Relaxed surfaces of LiEr4Ge4 (Pnma)

Miller indices refer to the conventional cell with roughly a = 7.1 Å, b = 14.5 Å, c = 7.6 Å. A slab's termination, or an adsorbate's site, needn't be the most stable one. Unless it was free, the lattice is the bulk crystal's, which may come from another functional.

A (121) slab (48 Er, 48 Ge and 12 Li atoms), relaxed in r2SCAN:
108
Lattice="10.3811 0 0 -0.7916 17.8311 0 0 0 29.0749" pbc="T T F"
Li 0.582 0.531 7.955
Ge 2.264 17.567 8.483
Er 3.038 2.63 8.579
Er 0.537 15.161 8.715
Er 4.195 15.358 8.712
Ge 0.152 3.033 9.032
Er 8.113 1.436 9.232
Ge 5.806 3.114 9.345
Li 8.943 8.579 9.294
Er 6.102 10.38 9.42
Ge 8.89 16.782 9.671
Ge 6.406 16.606 9.783
Er 8.337 5.123 9.941
Ge 6.634 7.631 9.895
Ge 0.059 12.681 9.946
Ge 5.018 12.978 9.921
Er 4.648 5.615 9.97
Er 7.753 13.949 10.079
Ge 8.596 11.02 10.47
Er 5.036 0.478 10.625
Ge 2.388 7.212 10.653
Ge 2.258 16.209 10.678
Er 1.26 0.798 10.931
Ge -0.09 7.078 10.94
Er 1.103 9.926 10.973
Ge 3.841 10.93 11.036
Ge 3.816 3.058 11.25
Er 1.365 4.526 11.253
Er 2.509 13.407 11.295
Ge 9.361 2.726 11.423
Li 5.288 15.233 11.835
Li -0.143 15.483 11.808
Er 4.636 8.437 11.966
Ge 6.616 6.206 12.07
Er 6.642 3.249 12.427
Er 8.314 8.749 12.353
Er 7.73 17.569 12.42
Er 6.058 12.1 12.654
Er 9.721 12.384 12.825
Ge 7.784 14.636 12.866
Li 9.092 5.604 13.086
Li 4.17 5.377 13.193
Ge 5.807 0.228 13.327
Er 1.427 7.386 13.456
Er 2.625 16.358 13.471
Ge 0.19 17.774 13.682
Ge 4.069 13.826 13.918
Er 3.553 2.142 14.003
Ge 0.22 9.969 13.991
Er 10.22 2.552 14.084
Er 2.971 10.98 14.103
Ge 1.558 13.722 14.061
Ge 1.815 4.665 14.167
Ge 5.791 9.72 14.295
Ge 3.799 8.111 14.78
Ge 7.774 13.166 14.908
Ge 8.031 4.11 15.014
Er 6.619 6.851 14.972
Er -0.631 15.279 14.99
Ge 9.369 7.863 15.084
Er 6.036 15.689 15.072
Ge 5.521 4.005 15.157
Ge 9.4 0.057 15.393
Er 6.965 1.474 15.604
Er 8.163 10.445 15.619
Ge 3.782 17.603 15.748
Li 5.419 12.455 15.882
Li 0.497 12.227 15.989
Ge 1.806 3.196 16.209
Er -0.132 5.447 16.25
Er 3.532 5.731 16.421
Er 2.948 14.582 16.648
Er 1.859 0.262 16.655
Er 1.275 9.083 16.722
Ge 2.974 11.625 17.005
Er 4.954 9.394 17.109
Li 4.302 2.599 17.239
Li 9.732 2.348 17.267
Ge 0.228 15.105 17.652
Er 7.081 4.424 17.78
Er 8.225 13.305 17.822
Ge 5.773 14.773 17.825
Ge 5.749 6.901 18.039
Er 8.487 7.905 18.101
Ge 9.68 10.753 18.135
Er 8.33 17.033 18.144
Ge 7.332 1.622 18.397
Ge 7.202 10.619 18.422
Er 4.554 17.353 18.45
Ge 0.993 6.811 18.605
Er 1.837 3.882 18.996
Ge 9.53 5.15 19.129
Er 4.941 12.216 19.105
Er 1.253 12.708 19.134
Ge 4.571 4.853 19.154
Ge 2.956 10.2 19.179
Ge 3.184 1.225 19.291
Ge 0.7 1.049 19.404
Er 3.488 7.451 19.655
Ge 3.783 14.717 19.73
Li 0.647 9.252 19.78
Er 1.476 16.396 19.843
Ge 9.438 14.798 20.043
Er 5.395 2.473 20.363
Er 9.052 2.67 20.36
Er 6.551 15.201 20.496
Ge 7.325 0.264 20.592
Li 9.008 17.3 21.12

A (121) slab (48 Er, 48 Ge and 12 Li atoms), relaxed in r2SCAN:
108
Lattice="10.3811 0 0 -0.7916 17.8311 0 0 0 27.867" pbc="T T F"
Ge 2.285 17.543 7.927
Er 2.968 2.572 7.969
Er 0.507 15.257 8.091
Er 4.2 15.381 8.106
Ge 0.108 3.135 8.483
Li 3.675 8.728 8.528
Er 8.199 1.417 8.561
Ge 5.798 3.065 8.705
Li 8.932 8.589 8.689
Er 6.258 10.493 8.786
Ge 6.541 7.682 9.167
Ge 6.398 16.631 9.195
Ge 8.859 16.752 9.178
Er 8.321 5.141 9.311
Ge 5.044 13.007 9.291
Er 4.658 5.556 9.377
Ge 0.085 12.747 9.356
Er 7.774 13.98 9.499
Ge 8.67 11.05 9.909
Er 5.043 0.476 10.026
Ge 2.378 7.195 10.023
Ge 2.258 16.196 10.084
Er 1.202 0.786 10.229
Ge -0.117 7.099 10.34
Ge 3.847 10.89 10.27
Er 1.08 9.955 10.44
Ge 3.812 3.046 10.627
Er 1.364 4.541 10.67
Er 2.533 13.399 10.698
Ge 9.337 2.766 10.808
Li 5.276 15.251 11.24
Li -0.143 15.482 11.214
Ge 6.61 6.237 11.445
Er 4.666 8.459 11.393
Er 6.628 3.285 11.821
Er 8.301 8.771 11.76
Er 7.731 17.558 11.847
Er 6.064 12.093 12.014
Er 9.742 12.4 12.253
Ge 7.786 14.632 12.281
Li 9.079 5.612 12.458
Li 4.179 5.388 12.618
Ge 5.792 0.211 12.734
Er 1.417 7.387 12.844
Er 2.617 16.347 12.878
Ge 0.186 17.775 13.057
Ge 4.086 13.813 13.295
Er 3.545 2.145 13.386
Ge 0.231 9.974 13.399
Er 10.21 2.55 13.468
Er 2.971 10.971 13.503
Ge 1.579 13.715 13.485
Ge 1.816 4.669 13.553
Ge 5.798 9.737 13.692
Ge 3.792 8.095 14.175
Ge 7.774 13.162 14.314
Ge 8.011 4.116 14.382
Er 6.619 6.861 14.364
Er -0.62 15.281 14.399
Ge 9.358 7.857 14.468
Er 6.045 15.686 14.481
Ge 5.504 4.018 14.572
Ge 9.404 0.056 14.81
Er 6.973 1.484 14.989
Er 8.172 10.445 15.023
Ge 3.797 17.62 15.133
Li 5.411 12.443 15.249
Li 0.511 12.22 15.409
Ge 1.803 3.2 15.586
Er -0.153 5.431 15.614
Er 3.525 5.738 15.853
Er 1.859 0.273 16.02
Er 2.961 14.546 16.046
Er 1.288 9.06 16.107
Ge 2.979 11.594 16.422
Er 4.923 9.372 16.474
Li 4.313 2.58 16.627
Li 9.732 2.349 16.653
Ge 0.253 15.065 17.059
Er 7.057 4.432 17.169
Er 8.226 13.29 17.197
Ge 5.778 14.785 17.24
Er 8.509 7.876 17.427
Ge 9.706 10.732 17.527
Ge 5.743 6.941 17.597
Er 8.387 17.045 17.638
Ge 7.332 1.635 17.783
Ge 7.212 10.636 17.844
Er 4.546 17.355 17.841
Ge 0.919 6.781 17.958
Er 1.815 3.851 18.368
Ge 9.504 5.084 18.511
Er 4.932 12.275 18.49
Ge 4.545 4.824 18.576
Er 1.269 12.69 18.556
Ge 0.731 1.079 18.689
Ge 3.192 1.2 18.672
Ge 3.048 10.149 18.7
Er 3.332 7.338 19.081
Li 0.658 9.242 19.179
Ge 3.791 14.766 19.162
Li 5.915 9.103 19.339
Er 1.39 16.415 19.306
Ge 9.481 14.696 19.384
Er 5.39 2.45 19.761
Er 9.083 2.574 19.776
Ge 7.304 0.288 19.94
Er 6.622 15.26 19.898

A (120) slab (48 Er, 48 Ge and 12 Li atoms), relaxed in r2SCAN:
108
Lattice="7.6153 0 0 0 20.2461 0 0 0 30.2653" pbc="T T F"
Ge 4.567 17.236 7.589
Er 6.104 19.518 7.863
Er 4.983 14.383 8.006
Ge 4.234 1.131 8.273
Li 0.17 16.666 8.547
Ge 6.425 6.186 8.657
Ge 3.986 11.891 8.742
Er 1.543 13.25 8.702
Er 6.177 3.164 8.802
Ge 0.363 10.36 8.912
Ge 2.781 15.984 8.912
Er 2.629 19.11 9.086
Er 5.395 8.934 9.205
Li 3.981 5.764 9.418
Er 1.182 7.72 9.436
Ge 0.294 0.839 9.512
Er 2.417 2.656 9.644
Ge 0.661 4.944 9.833
Ge 6.94 14.777 10.074
Er 5.177 17.016 10.411
Ge 7.403 18.748 10.416
Er 6.219 12 10.468
Li 3.641 14.075 10.921
Er 2.456 10.884 10.981
Ge 3.501 7.923 11.081
Er 5.241 0.692 11.16
Ge 4.788 3.771 11.192
Ge 7.379 9.403 11.306
Ge 1.018 13.511 11.534
Er 1.457 16.564 11.5
Er 6.169 6.34 11.695
Li 7.443 3.215 11.827
Er 2.435 5.308 12.096
Ge 3.568 18.714 12.116
Er 1.323 0.208 12.193
Ge 3.088 2.431 12.449
Ge 4.501 12.326 12.746
Er 5.101 9.471 13.01
Er 6.28 14.54 12.977
Ge 4.079 16.306 13.061
Li 0.18 11.58 13.387
Er 1.454 8.468 13.516
Ge 6.599 1.271 13.697
Er 6.199 18.467 13.708
Ge 0.26 5.36 13.889
Ge 4.073 6.84 13.866
Ge 2.784 11.031 14.049
Er 2.388 14.102 14.068
Er 5.184 3.865 14.219
Li 3.981 0.705 14.298
Ge 0.266 16.244 14.628
Er 1.354 2.78 14.706
Er 2.451 18.007 14.732
Ge 0.687 20.232 15.044
Ge 6.929 9.848 15.221
Er 5.165 12.073 15.533
Er 6.261 7.054 15.559
Ge 7.35 13.836 15.637
Er 2.432 5.969 16.046
Li 3.635 9.128 15.967
Er 5.228 15.978 16.197
Ge 4.831 19.049 16.216
Ge 3.542 2.994 16.4
Ge 7.356 4.474 16.377
Ge 1.017 8.563 16.569
Er 1.416 11.613 16.557
Er 6.161 1.366 16.749
Li 7.435 18.5 16.878
Ge 3.537 13.774 17.204
Er 2.514 0.363 17.256
Er 1.336 15.54 17.288
Ge 3.115 17.754 17.519
Ge 4.527 7.403 17.816
Er 6.292 9.626 18.072
Ge 4.047 11.366 18.15
Er 5.18 4.526 18.169
Li 0.172 6.618 18.438
Er 1.446 3.494 18.57
Ge 6.597 16.569 18.731
Er 6.158 13.516 18.765
Ge 0.236 0.43 18.959
Ge 2.827 6.063 19.074
Er 2.374 9.142 19.105
Ge 4.114 1.911 19.184
Li 3.975 16.005 19.344
Er 5.159 19.196 19.284
Ge 0.213 11.333 19.849
Er 1.397 18.08 19.797
Er 2.438 13.064 19.855
Ge 0.675 15.303 20.191
Ge 6.955 4.89 20.433
Er 5.199 7.178 20.621
Er 6.433 2.114 20.829
Li 3.635 4.07 20.847
Ge 7.322 8.995 20.754
Er 2.221 0.9 21.06
Er 4.986 10.97 21.18
Ge 4.835 14.096 21.353
Ge 7.252 19.72 21.353
Er 1.439 6.67 21.463
Ge 3.629 18.189 21.523
Ge 1.19 3.648 21.608
Er 6.072 16.83 21.563
Li 7.445 13.414 21.719
Ge 3.381 8.703 21.992
Er 2.632 15.697 22.26
Er 1.511 10.562 22.402
Ge 3.048 12.844 22.676

A (021) slab (32 Er, 32 Ge and 8 Li atoms), relaxed in r2SCAN:
72
Lattice="7.0551 0 0 0 21.0423 0 0 0 24.5858" pbc="T T F"
Ge 1.349 20.508 7.741
Ge 2.104 3.963 7.79
Ge 6.938 14.9 7.816
Er 1.024 12.301 7.887
Er 2.241 6.914 8.033
Er 0.06 17.861 8.056
Ge 5.856 10.573 8.25
Er 3.323 1.407 8.438
Ge 5.861 20.502 8.544
Li 4.596 4.615 8.612
Ge 1.138 9.482 8.58
Er 4.839 13.165 8.64
Ge 0.094 5.19 8.734
Li 2.347 15.397 8.692
Er 3.618 18.656 8.682
Er 5.944 7.8 8.817
Ge 4.996 16.076 8.977
Er 0.046 2.162 9.118
Er 3.47 10.092 10.283
Ge 2.329 12.997 10.255
Ge 3.692 7.006 10.414
Ge 1.518 17.258 10.404
Er 1.178 20.225 10.567
Er 2.297 4.521 10.658
Ge 4.747 2.826 10.775
Er 0.068 14.743 10.926
Li 1.178 7.733 11.102
Er 6.955 10.793 11.053
Li 5.895 17.783 11.072
Ge 2.325 1.686 11.22
Er 4.751 21.021 11.219
Er 5.888 5.312 11.449
Ge 4.746 12.656 11.437
Ge 3.359 18.538 11.549
Er 3.618 15.488 11.608
Ge 5.554 8.239 11.699
Ge 2.027 9.544 12.886
Er 0.09 2.296 12.977
Ge 6.887 20.288 13.037
Ge 1.218 5.127 13.149
Er 2.36 12.471 13.137
Ge 5.853 16.098 13.366
Er 1.223 17.805 13.367
Li 2.367 0.001 13.513
Er 3.427 6.99 13.533
Li 4.705 10.051 13.484
Er 3.595 3.04 13.659
Ge 1.219 14.957 13.811
Er 5.825 13.262 13.928
Er 4.705 18.6 14.019
Ge 5.045 0.525 14.182
Ge 0.164 10.777 14.172
Ge 5.856 4.786 14.331
Er 6.997 7.692 14.302
Er 3.574 15.622 15.468
Ge 1.468 1.708 15.609
Er 2.416 9.984 15.769
Li 5.874 2.386 15.893
Er 1.312 4.618 15.946
Ge 3.622 12.593 15.851
Er 0.091 20.17 15.904
Ge 4.665 8.302 16.006
Li 1.068 13.168 15.974
Ge 2.334 18.324 16.042
Er 6.85 16.376 16.148
Ge 2.329 7.21 16.336
Er 3.588 20.965 16.53
Er 5.768 10.87 16.552
Er 4.551 5.482 16.699
Ge 3.411 2.884 16.77
Ge 5.632 13.821 16.796
Ge 4.876 18.318 16.845

A (101) slab (32 Er, 32 Ge and 8 Li atoms), relaxed in r2SCAN:
72
Lattice="10.3811 0 0 0 14.5192 0 0 0 26.3363" pbc="T T F"
Ge 2.055 3.63 7.644
Ge 8.127 3.63 8.512
Er 0.01 1.934 8.746
Er 0.01 5.326 8.746
Ge 5.617 3.63 8.804
Er 3.681 1.553 8.968
Er 3.681 5.706 8.968
Er 8.534 8.603 9.247
Er 8.534 13.175 9.247
Ge 5.744 7.93 9.522
Ge 5.744 13.848 9.522
Ge 0.942 7.866 9.691
Li 0.625 10.889 9.682
Ge 0.942 13.913 9.691
Li 6.104 10.889 9.9
Ge 1.9 3.63 10.222
Er 7.03 1.793 10.485
Er 7.03 5.467 10.485
Er 3.377 9.069 10.574
Er 3.377 12.71 10.574
Ge 8.566 10.889 10.913
Ge 9.467 0.566 11.234
Ge 9.467 6.693 11.234
Li 4.44 3.63 11.39
Li 9.733 3.63 11.481
Ge 4.614 0.474 11.664
Ge 4.614 6.785 11.664
Er 1.873 1.413 12.144
Er 1.873 5.846 12.144
Er 6.823 8.756 12.321
Er 6.823 13.023 12.321
Er 0.138 9.103 12.352
Ge 4.856 10.889 12.401
Er 0.138 12.676 12.352
Ge 2.335 10.889 12.558
Ge 7.354 3.63 12.729
Ge 8.614 10.889 13.607
Ge 3.252 3.63 13.778
Ge 0.73 3.63 13.936
Er 9.144 1.496 14.016
Er 5.448 1.843 13.985
Er 5.448 5.416 13.985
Er 9.144 5.763 14.016
Er 3.714 8.673 14.192
Er 3.714 13.106 14.192
Ge 0.973 7.734 14.672
Ge 0.973 14.045 14.672
Li 1.146 10.889 14.946
Li 6.234 10.889 14.856
Ge 6.5 7.826 15.103
Ge 6.5 13.953 15.103
Ge 7.401 3.63 15.423
Er 2.21 1.809 15.763
Er 2.21 5.45 15.763
Er 8.938 9.052 15.852
Er 8.938 12.726 15.852
Ge 3.686 10.889 16.114
Li 9.863 3.63 16.436
Ge 4.645 0.607 16.646
Ge 4.645 6.653 16.646
Li 4.961 3.63 16.654
Ge 10.223 0.671 16.814
Ge 10.223 6.589 16.814
Er 7.433 1.344 17.089
Er 7.433 5.916 17.089
Er 1.906 8.813 17.368
Er 1.906 12.966 17.368
Ge 10.35 10.889 17.532
Er 5.576 9.194 17.591
Er 5.576 12.585 17.591
Ge 7.84 10.889 17.825
Ge 3.531 10.889 18.693

A (111) slab (48 Er, 48 Ge and 12 Li atoms), relaxed in r2SCAN with the first 49 atoms held:
108
Lattice="10.3811 0 0 4.7947 15.414 0 0 0 30.3632" pbc="T T F"
Ge 3.801 2 11.874
Ge 6.591 5.298 11.869
Er 9.759 14.803 12.118
Ge 9.372 1.881 12.206
Er 6.071 15.237 12.172
Er 13.351 10.435 12.515
Ge 7.771 12.745 12.598
Ge 10.599 9.42 12.677
Li 9.063 4.919 12.932
Er 11.79 6.82 12.892
Er 6.62 2.565 12.973
Ge 5.789 9.302 13.009
Li 4.16 4.83 13.183
Li 5.43 12.322 13.786
Ge 3.801 7.85 13.959
Li 10.908 12.233 14.036
Er 13.351 14.587 13.995
Er 8.18 10.332 14.076
Ge 9.372 7.731 14.291
Ge 1.819 4.406 14.371
Er 6.62 6.717 14.453
Er 3.519 1.915 14.797
Ge 10.599 15.27 14.762
Er 10.212 2.349 14.85
Ge 13.38 11.854 15.099
Ge 5.789 15.152 15.094
Ge 7.984 4.103 15.221
Er 8.18 13.68 15.27
Ge 5.473 4.031 15.423
Er 11.657 9.347 15.567
Er 4.964 9.717 15.799
Er 10.212 5.697 16.044
Er 3.519 6.067 16.277
Ge 9.703 11.383 16.42
Er 6.996 1.734 16.574
Ge 7.192 11.311 16.622
Ge 9.387 0.262 16.749
Ge 1.796 3.56 16.744
Er 4.964 13.065 16.993
Er 11.657 13.499 17.047
Ge 4.577 0.144 17.081
Er 8.556 8.697 17.39
Ge 13.357 11.008 17.473
Ge 5.804 7.683 17.552
Er 1.825 0.827 17.848
Li 4.268 3.181 17.807
Er 6.996 5.082 17.767
Ge 11.375 7.564 17.884
Li 9.746 3.092 18.058
Er 7.796 11.926 7.827
Ge 5.064 11.302 7.952
Ge 10.478 10.93 8.124
Er 6.09 8.657 8.157
Li 8.939 6.826 8.535
Li 10.231 14.039 9.02
Ge 8.618 9.469 9.056
Er 12.914 11.986 9.115
Li 5.329 13.897 9.172
Er 2.936 0.933 9.319
Ge 6.614 6.094 9.383
Ge 3.861 9.601 9.604
Ge 10.519 1.535 9.81
Er 11.508 8.586 9.768
Ge 5.736 1.472 10
Er 4.658 4.123 9.999
Er 8.359 3.72 10.063
Ge 7.803 13.643 10.116
Ge 2.402 5.873 10.239
Er 8.185 0.026 10.402
Ge 10.308 5.838 10.527
Er 6.076 11.152 10.797
Er 9.735 11.448 10.915
Er 4.62 7.415 11.143
Er 8.313 7.799 11.43
Ge 14.457 13.156 11.526
Er 1.394 3.487 11.574
Ge 11.96 13.05 11.686
Li 11.023 10.588 18.69
Li 6.045 10.431 18.833
Er 8.522 12.841 18.842
Ge 9.42 6.16 18.899
Er 3.365 8.563 19.016
Ge 4.579 5.936 19.078
Ge 7.328 2.595 19.222
Er 1.838 4.963 19.223
Er 9.14 0.251 19.63
Ge 5.804 13.657 19.622
Er 5.318 0.604 19.797
Ge 8.544 10.111 19.935
Ge 11.287 13.342 19.929
Ge 3.178 2.481 20.181
Er 13.784 11.976 20.243
Ge 11.058 2.394 20.362
Er 6.794 7.662 20.453
Er 10.492 8.07 20.745
Er 5.436 4.002 20.903
Er 8.934 4.227 20.898
Ge 4.85 9.682 21.201
Er 2.242 0.074 21.396
Ge 12.754 9.586 21.557
Ge 7.304 1.869 21.669
Ge 9.356 13.832 21.725
Er 6.786 11.689 21.763
Er 10.448 11.211 21.883
Ge 4.634 14.002 22.002
Er 12.126 14.48 22.344
Li 9.789 1.3 22.426
Ge 8.421 9.252 22.364
